Relaxed structures: Fm-3m CsF(100) on Fm-3m PbS(100)

5 cells of CsF(100) on 5 of PbS(100), with [03-1] along [01-3]; the film is strained by −0.1% and −0.1% in the plane and +0.3% along its normal. The learned potential PET-MAD placed the film on the substrate, for up to three pairs of terminations. DFT then relaxed up to 6 Å on each side of the interface, with the rest of the substrate held and the rest of the film rigid, and the same atoms of each slab alone.

The interface (35 Cs, 35 F, 40 Pb and 40 S atoms), relaxed in r2SCAN+rVV10:
150
Lattice="4.2033 8.4066 0 -8.4066 4.2033 0 0 0 56" pbc="T T F"
Pb -2.097 2.104 6.847
Pb -6.3 6.307 6.847
Pb -2.097 6.307 6.847
Pb 2.106 6.307 6.847
Pb -2.097 10.511 6.847
S -8.4 4.211 6.894
S -4.197 4.211 6.894
S 0.006 4.211 6.894
S -4.197 8.414 6.894
S 0.006 8.414 6.894
S -2.096 2.099 9.624
S -6.3 6.302 9.624
S -2.096 6.302 9.624
S 2.107 6.302 9.624
S -2.096 10.505 9.624
Pb -4.201 4.201 9.668
Pb 0.003 4.201 9.668
Pb -4.201 8.404 9.668
Pb 0.003 8.404 9.668
Pb -4.201 12.607 9.668
S 0 0 12.777
Pb -2.102 2.102 12.777
S -4.203 4.203 12.777
S 0 4.203 12.777
Pb -6.305 6.305 12.777
Pb -2.102 6.305 12.777
Pb 2.102 6.305 12.777
S -4.203 8.407 12.777
S 0 8.407 12.777
Pb -2.102 10.508 12.777
Pb 0 0 15.75
S -2.102 2.102 15.75
Pb -4.203 4.203 15.75
Pb 0 4.203 15.75
S -6.305 6.305 15.75
S -2.102 6.305 15.75
S 2.102 6.305 15.75
Pb -4.203 8.407 15.75
Pb 0 8.407 15.75
S -2.102 10.508 15.75
S 0 0 18.722
Pb -2.102 2.102 18.722
S -4.203 4.203 18.722
S 0 4.203 18.722
Pb -6.305 6.305 18.722
Pb -2.102 6.305 18.722
Pb 2.102 6.305 18.722
S -4.203 8.407 18.722
S 0 8.407 18.722
Pb -2.102 10.508 18.722
Pb 0 0 21.694
S -2.102 2.102 21.694
Pb -4.203 4.203 21.694
Pb 0 4.203 21.694
S -6.305 6.305 21.694
S -2.102 6.305 21.694
S 2.102 6.305 21.694
Pb -4.203 8.407 21.694
Pb 0 8.407 21.694
S -2.102 10.508 21.694
S -0.005 4.196 24.716
Pb -2.104 10.499 24.72
Pb -2.064 2.139 24.79
S -4.211 4.201 24.8
Pb -6.354 6.341 24.788
Pb -2.06 6.258 24.795
Pb 2.054 6.252 24.795
S -4.201 8.395 24.81
S 0.003 8.406 24.809
S 4.198 8.393 24.8
Pb -4.28 4.226 27.54
S -2.103 10.502 27.546
Pb -4.241 12.528 27.539
S -2.091 2.087 27.628
S -6.297 6.312 27.624
S -2.109 6.285 27.629
S 2.088 6.308 27.627
Pb -4.147 8.362 27.553
Pb 0.029 8.459 27.552
Pb -0.021 4.175 27.899
F -0.045 4.13 30.275
Cs -0.481 1.157 31.101
Cs -3.003 4.546 31.104
Cs 0.382 7.074 31.096
Cs -5.497 7.887 31.105
Cs -2.148 10.424 31.136
F -5.9 4.959 31.314
F 3.312 6.671 31.321
F -2.61 7.48 31.32
F 0.793 9.964 31.305
F -0.429 1.219 34.099
F -2.908 4.501 34.099
F 0.376 6.981 34.098
F -5.55 7.902 34.11
Cs 0.801 9.951 34.149
Cs -0.026 4.101 34.163
Cs -5.882 4.931 34.155
Cs -2.575 7.481 34.154
F -2.122 10.408 34.173
Cs -5.05 10.854 34.154
Cs -0.448 1.148 37.124
F -0.028 4.09 37.124
Cs -2.97 4.511 37.124
F -5.912 4.931 37.124
Cs 0.393 7.033 37.124
F -2.55 7.453 37.124
Cs -5.492 7.873 37.124
F 0.813 9.975 37.124
Cs -2.129 10.395 37.124
F -5.072 10.816 37.124
F -0.448 1.148 40.108
Cs -0.028 4.09 40.108
F -2.97 4.511 40.108
Cs -5.912 4.931 40.108
F 0.393 7.033 40.108
Cs -2.55 7.453 40.108
F -5.492 7.873 40.108
Cs 0.813 9.975 40.108
F -2.129 10.395 40.108
Cs -5.072 10.816 40.108
Cs -0.448 1.148 43.092
F -0.028 4.09 43.092
Cs -2.97 4.511 43.092
F -5.912 4.931 43.092
Cs 0.393 7.033 43.092
F -2.55 7.453 43.092
Cs -5.492 7.873 43.092
F 0.813 9.975 43.092
Cs -2.129 10.395 43.092
F -5.072 10.816 43.092
Cs -0.02 4.098 46.084
Cs -5.904 4.938 46.084
Cs -2.542 7.46 46.084
Cs 0.821 9.982 46.084
Cs -5.064 10.823 46.084
F -0.452 1.154 46.152
F -2.974 4.516 46.152
F 0.389 7.038 46.152
F -5.496 7.879 46.152
F -2.133 10.401 46.152
F -0.032 4.089 48.99
F -5.917 4.93 48.99
F -2.554 7.452 48.99
F 0.808 9.974 48.99
F -5.076 10.815 48.99
Cs -0.449 1.148 49.1
Cs -2.971 4.511 49.1
Cs 0.392 7.032 49.1
Cs -5.493 7.873 49.1
Cs -2.13 10.395 49.1

The strained slab of Fm-3m CsF(100) alone (35 Cs and 35 F atoms), relaxed in r2SCAN+rVV10:
70
Lattice="4.2033 8.4066 0 -8.4066 4.2033 0 0 0 32" pbc="T T F"
Cs -0.444 1.134 7.009
Cs -2.969 4.495 7.004
Cs 0.397 7.013 6.989
Cs -5.489 7.857 7.003
Cs -2.126 10.384 7
F -0.032 4.07 7.118
F -5.916 4.918 7.114
F -2.548 7.435 7.112
F 0.812 9.957 7.109
F -5.069 10.798 7.108
F -0.454 1.137 9.965
Cs -0.024 4.083 10.035
F -2.977 4.498 9.961
Cs -5.911 4.921 10.035
F 0.391 7.019 9.954
Cs -2.543 7.441 10.028
F -5.492 7.861 9.96
Cs 0.816 9.961 10.028
F -2.132 10.386 9.96
Cs -5.064 10.802 10.03
Cs -0.442 1.137 13.034
F -0.022 4.079 13.034
Cs -2.964 4.5 13.034
F -5.906 4.92 13.034
Cs 0.399 7.021 13.034
F -2.544 7.442 13.034
Cs -5.486 7.862 13.034
F 0.819 9.964 13.034
Cs -2.123 10.384 13.034
F -5.066 10.805 13.034
F -0.442 1.137 16.019
Cs -0.022 4.079 16.019
F -2.964 4.5 16.019
Cs -5.906 4.92 16.019
F 0.399 7.021 16.019
Cs -2.544 7.442 16.019
F -5.486 7.862 16.019
Cs 0.819 9.964 16.019
F -2.123 10.384 16.019
Cs -5.066 10.805 16.019
Cs -0.442 1.137 19.003
F -0.022 4.079 19.003
Cs -2.964 4.5 19.003
F -5.906 4.92 19.003
Cs 0.399 7.021 19.003
F -2.544 7.442 19.003
Cs -5.486 7.862 19.003
F 0.819 9.964 19.003
Cs -2.123 10.384 19.003
F -5.066 10.805 19.003
Cs -0.014 4.086 21.995
Cs -5.898 4.927 21.995
Cs -2.536 7.449 21.995
Cs 0.827 9.971 21.995
Cs -5.058 10.812 21.995
F -0.446 1.143 22.063
F -2.968 4.505 22.063
F 0.395 7.027 22.063
F -5.49 7.868 22.063
F -2.127 10.39 22.063
F -0.026 4.078 24.901
F -5.911 4.919 24.901
F -2.548 7.441 24.901
F 0.814 9.963 24.901
F -5.07 10.803 24.901
Cs -0.443 1.137 25.011
Cs -2.965 4.499 25.011
Cs 0.398 7.021 25.011
Cs -5.487 7.862 25.011
Cs -2.124 10.384 25.011
